Relaxed surfaces of TiS5 (Cmcm)

Miller indices refer to the conventional cell with roughly a = 3.4 Å, b = 13.7 Å, c = 11.4 Å. A slab's termination, or an adsorbate's site, needn't be the most stable one. Unless it was free, the lattice is the bulk crystal's, which may come from another functional.

A (010) slab (20 S and 4 Ti atoms), relaxed in RPBE:
24
Lattice="3.3451 0 0 0 11.3542 0 0 0 25.9262" pbc="T T F"
S 0 7.478 6.306
S 0 9.553 6.306
Ti 1.673 8.516 7.825
S 1.673 2.839 7.962
S 0 0.683 8.444
S 0 4.994 8.444
S 1.673 6.359 9.164
S 1.673 10.672 9.164
S 0 8.516 9.647
Ti 0 2.839 9.786
S 1.673 1.801 11.304
S 1.673 3.876 11.304
S 1.673 7.478 14.622
S 1.673 9.553 14.622
Ti 0 8.516 16.141
S 0 2.839 16.279
S 1.673 0.682 16.762
S 1.673 4.995 16.762
S 0 6.36 17.482
S 0 10.671 17.482
S 1.673 8.516 17.964
Ti 1.673 2.839 18.102
S 0 1.801 19.62
S 0 3.876 19.62

A (010) slab with O added as an adsorbate (1 O, 40 S and 8 Ti atoms), relaxed in RPBE with the first 28 atoms held:
49
Lattice="6.6902 0 0 0 11.3542 0 0 0 25.9262" pbc="T T F"
S 0 7.478 5.056
S 3.345 7.478 5.056
S 0 9.553 5.056
S 3.345 9.553 5.056
Ti 1.673 8.516 6.575
Ti 5.018 8.516 6.575
S 1.673 2.839 6.712
S 5.018 2.839 6.712
S 0 0.683 7.194
S 3.345 0.683 7.194
S 0 4.994 7.194
S 3.345 4.994 7.194
S 1.673 6.359 7.914
S 5.018 6.359 7.914
S 1.673 10.672 7.914
S 5.018 10.672 7.914
S 0 8.516 8.397
S 3.345 8.516 8.397
Ti 0 2.839 8.536
Ti 3.345 2.839 8.536
S 1.673 1.801 10.054
S 5.018 1.801 10.054
S 1.673 3.876 10.054
S 5.018 3.876 10.054
S 1.673 7.478 13.372
S 5.018 7.478 13.372
S 1.673 9.553 13.372
S 5.018 9.553 13.372
Ti 0 8.477 14.911
Ti 3.345 8.493 14.878
S 3.345 2.798 15.046
S 0.001 2.728 15.058
S 1.686 4.961 15.444
S 5.009 4.96 15.444
S 1.681 0.708 15.586
S 4.999 0.702 15.587
S 3.34 6.323 16.162
S 6.685 6.331 16.168
S 3.349 10.636 16.284
S 0.002 10.722 16.342
S 1.686 8.352 16.693
S 5.005 8.353 16.694
Ti 1.668 2.879 16.884
Ti 5.022 2.877 16.883
O 0.001 10.722 17.83
S 0 4.054 18.297
S 3.344 1.88 18.415
S 3.346 3.955 18.369
S 6.689 1.983 18.489

A (010) slab with CO added as an adsorbate (1 C, 1 O, 40 S and 8 Ti atoms), relaxed in RPBE with the first 28 atoms held:
50
Lattice="6.6902 0 0 0 11.3542 0 0 0 25.9262" pbc="T T F"
S 0 7.478 5.056
S 3.345 7.478 5.056
S 0 9.553 5.056
S 3.345 9.553 5.056
Ti 1.673 8.516 6.575
Ti 5.018 8.516 6.575
S 1.673 2.839 6.712
S 5.018 2.839 6.712
S 0 0.683 7.194
S 3.345 0.683 7.194
S 0 4.994 7.194
S 3.345 4.994 7.194
S 1.673 6.359 7.914
S 5.018 6.359 7.914
S 1.673 10.672 7.914
S 5.018 10.672 7.914
S 0 8.516 8.397
S 3.345 8.516 8.397
Ti 0 2.839 8.536
Ti 3.345 2.839 8.536
S 1.673 1.801 10.054
S 5.018 1.801 10.054
S 1.673 3.876 10.054
S 5.018 3.876 10.054
S 1.673 7.478 13.372
S 5.018 7.478 13.372
S 1.673 9.553 13.372
S 5.018 9.553 13.372
Ti 0 8.516 14.89
Ti 3.345 8.515 14.89
S 0 2.838 15.042
S 3.345 2.838 15.042
S 1.672 0.686 15.523
S 5.018 0.686 15.522
S 1.672 4.99 15.522
S 5.017 4.991 15.522
S 0 6.364 16.235
S 3.345 6.363 16.235
S 0 10.668 16.236
S 3.345 10.667 16.236
S 1.673 8.515 16.715
S 5.018 8.515 16.715
Ti 1.672 2.839 16.867
Ti 5.018 2.839 16.867
S 0 1.802 18.385
S 3.345 1.801 18.385
S 0 3.877 18.384
S 3.345 3.876 18.385
C 1.724 3.739 22.499
O 2.175 4.552 23.159

A (010) slab (40 S and 8 Ti atoms), relaxed in RPBE with the first 28 atoms held:
48
Lattice="6.6902 0 0 0 11.3542 0 0 0 25.9262" pbc="T T F"
S 0 7.478 5.056
S 3.345 7.478 5.056
S 0 9.553 5.056
S 3.345 9.553 5.056
Ti 1.673 8.516 6.575
Ti 5.018 8.516 6.575
S 1.673 2.839 6.712
S 5.018 2.839 6.712
S 0 0.683 7.194
S 3.345 0.683 7.194
S 0 4.994 7.194
S 3.345 4.994 7.194
S 1.673 6.359 7.914
S 5.018 6.359 7.914
S 1.673 10.672 7.914
S 5.018 10.672 7.914
S 0 8.516 8.397
S 3.345 8.516 8.397
Ti 0 2.839 8.536
Ti 3.345 2.839 8.536
S 1.673 1.801 10.054
S 5.018 1.801 10.054
S 1.673 3.876 10.054
S 5.018 3.876 10.054
S 1.673 7.478 13.372
S 5.018 7.478 13.372
S 1.673 9.553 13.372
S 5.018 9.553 13.372
Ti 0 8.516 14.89
Ti 3.345 8.515 14.89
S 0 2.838 15.042
S 3.345 2.838 15.042
S 1.672 0.686 15.523
S 5.018 0.686 15.522
S 1.672 4.99 15.522
S 5.017 4.991 15.522
S 0 6.364 16.235
S 3.345 6.363 16.235
S 0 10.668 16.236
S 3.345 10.667 16.236
S 1.673 8.515 16.715
S 5.018 8.515 16.715
Ti 1.672 2.839 16.867
Ti 5.018 2.839 16.867
S 0 1.802 18.385
S 3.345 1.801 18.385
S 0 3.877 18.384
S 3.345 3.876 18.385

A (010) slab with CO added as an adsorbate (1 C, 1 O, 40 S and 8 Ti atoms), relaxed in RPBE with the first 28 atoms held:
50
Lattice="6.6902 0 0 0 11.3542 0 0 0 25.9262" pbc="T T F"
S 0 7.478 5.056
S 3.345 7.478 5.056
S 0 9.553 5.056
S 3.345 9.553 5.056
Ti 1.673 8.516 6.575
Ti 5.018 8.516 6.575
S 1.673 2.839 6.712
S 5.018 2.839 6.712
S 0 0.683 7.194
S 3.345 0.683 7.194
S 0 4.994 7.194
S 3.345 4.994 7.194
S 1.673 6.359 7.914
S 5.018 6.359 7.914
S 1.673 10.672 7.914
S 5.018 10.672 7.914
S 0 8.516 8.397
S 3.345 8.516 8.397
Ti 0 2.839 8.536
Ti 3.345 2.839 8.536
S 1.673 1.801 10.054
S 5.018 1.801 10.054
S 1.673 3.876 10.054
S 5.018 3.876 10.054
S 1.673 7.478 13.372
S 5.018 7.478 13.372
S 1.673 9.553 13.372
S 5.018 9.553 13.372
Ti 0 8.516 14.879
Ti 3.345 8.516 14.879
S 3.341 2.844 15.022
S 6.687 2.845 15.021
S 1.533 0.69 15.478
S 4.878 0.691 15.477
S 1.827 4.979 15.481
S 5.172 4.979 15.481
S 3.209 6.369 16.245
S 6.554 6.368 16.246
S 0.15 10.66 16.249
S 3.495 10.66 16.248
S 1.671 8.526 16.704
S 5.016 8.526 16.704
Ti 1.672 2.835 16.847
Ti 5.017 2.835 16.847
S 3.317 1.796 18.354
S 6.661 1.795 18.355
S 0.027 3.874 18.356
S 3.374 3.875 18.354
C 5.067 3.629 22.421
O 5.466 4.505 23.03

A (010) slab (40 S and 8 Ti atoms), relaxed in RPBE with the first 28 atoms held:
48
Lattice="6.6902 0 0 0 11.3542 0 0 0 25.9262" pbc="T T F"
S 0 7.478 5.056
S 3.345 7.478 5.056
S 0 9.553 5.056
S 3.345 9.553 5.056
Ti 1.673 8.516 6.575
Ti 5.018 8.516 6.575
S 1.673 2.839 6.712
S 5.018 2.839 6.712
S 0 0.683 7.194
S 3.345 0.683 7.194
S 0 4.994 7.194
S 3.345 4.994 7.194
S 1.673 6.359 7.914
S 5.018 6.359 7.914
S 1.673 10.672 7.914
S 5.018 10.672 7.914
S 0 8.516 8.397
S 3.345 8.516 8.397
Ti 0 2.839 8.536
Ti 3.345 2.839 8.536
S 1.673 1.801 10.054
S 5.018 1.801 10.054
S 1.673 3.876 10.054
S 5.018 3.876 10.054
S 1.673 7.478 13.372
S 5.018 7.478 13.372
S 1.673 9.553 13.372
S 5.018 9.553 13.372
Ti 0 8.516 14.879
Ti 3.345 8.516 14.879
S 3.341 2.844 15.022
S 6.687 2.845 15.021
S 1.533 0.69 15.478
S 4.878 0.691 15.477
S 1.827 4.979 15.481
S 5.172 4.979 15.481
S 3.209 6.369 16.245
S 6.554 6.368 16.246
S 0.15 10.66 16.249
S 3.495 10.66 16.248
S 1.671 8.526 16.704
S 5.016 8.526 16.704
Ti 1.672 2.835 16.847
Ti 5.017 2.835 16.847
S 3.317 1.796 18.354
S 6.661 1.795 18.355
S 0.027 3.874 18.356
S 3.374 3.875 18.354

A (010) slab (20 S and 4 Ti atoms), relaxed in r2SCAN+rVV10:
24
Lattice="3.3451 0 0 0 11.3542 0 0 0 25.8848" pbc="T T F"
S 0 7.488 7.337
S 0 9.543 7.337
S 1.673 2.839 8.833
Ti 1.673 8.516 8.83
S 0 0.659 9.347
S 0 5.018 9.347
S 1.673 6.328 10.098
S 1.673 10.703 10.098
Ti 0 2.839 10.623
S 0 8.516 10.613
S 1.673 1.811 12.113
S 1.673 3.866 12.113
S 1.673 7.488 13.771
S 1.673 9.543 13.771
S 0 2.839 15.272
Ti 0 8.516 15.262
S 1.673 0.651 15.787
S 1.673 5.026 15.787
S 0 6.336 16.538
S 0 10.695 16.538
Ti 1.673 2.839 17.055
S 1.673 8.516 17.052
S 0 1.811 18.548
S 0 3.866 18.548

A (041) slab (40 S and 8 Ti atoms), relaxed in r2SCAN+rVV10 with the first 26 atoms held:
48
Lattice="3.3451 0 0 1.6725 23.5965 0 0 0 30.651" pbc="T T F"
Ti 3.345 12.309 12.15
Ti 1.673 18.259 12.33
S 3.345 14.751 12.783
S 1.673 1.966 13.521
S 3.345 19.653 13.485
S 1.673 9.083 13.599
S 3.345 6.846 13.694
S 1.673 12.795 13.871
S 3.345 10.558 13.967
S 3.345 17.675 14.044
S 3.345 23.584 14.08
S 1.673 4.889 14.783
Ti 3.345 1.382 15.236
Ti 1.673 7.332 15.415
S 3.345 3.825 15.868
S 3.345 8.726 16.571
S 3.345 14.635 16.607
S 3.345 21.752 16.684
S 1.673 19.515 16.78
S 1.673 1.868 16.957
S 3.345 6.748 17.13
S 1.673 23.228 17.052
S 3.345 12.657 17.166
S 3.345 17.559 17.868
Ti 1.673 14.052 18.321
Ti 3.345 20.001 18.501
S 3.345 0.3 7.421
S 1.673 21.905 7.93
Ti 3.345 23.256 9.149
S 1.673 12.89 10.433
S 1.673 20.023 10.526
S 3.345 17.787 10.601
S 3.345 0.268 10.73
S 3.345 21.503 10.914
S 1.673 10.913 10.995
S 1.673 15.821 11.69
S 1.673 16.489 18.957
S 1.673 21.396 19.657
S 3.345 10.822 19.768
S 1.673 8.562 19.862
S 3.345 14.545 20.04
S 1.673 12.293 20.139
S 1.673 19.417 20.215
S 3.345 6.588 20.929
Ti 3.345 9.054 21.58
S 1.673 5.559 21.916
S 1.673 10.415 22.773
S 1.673 8.408 23.252
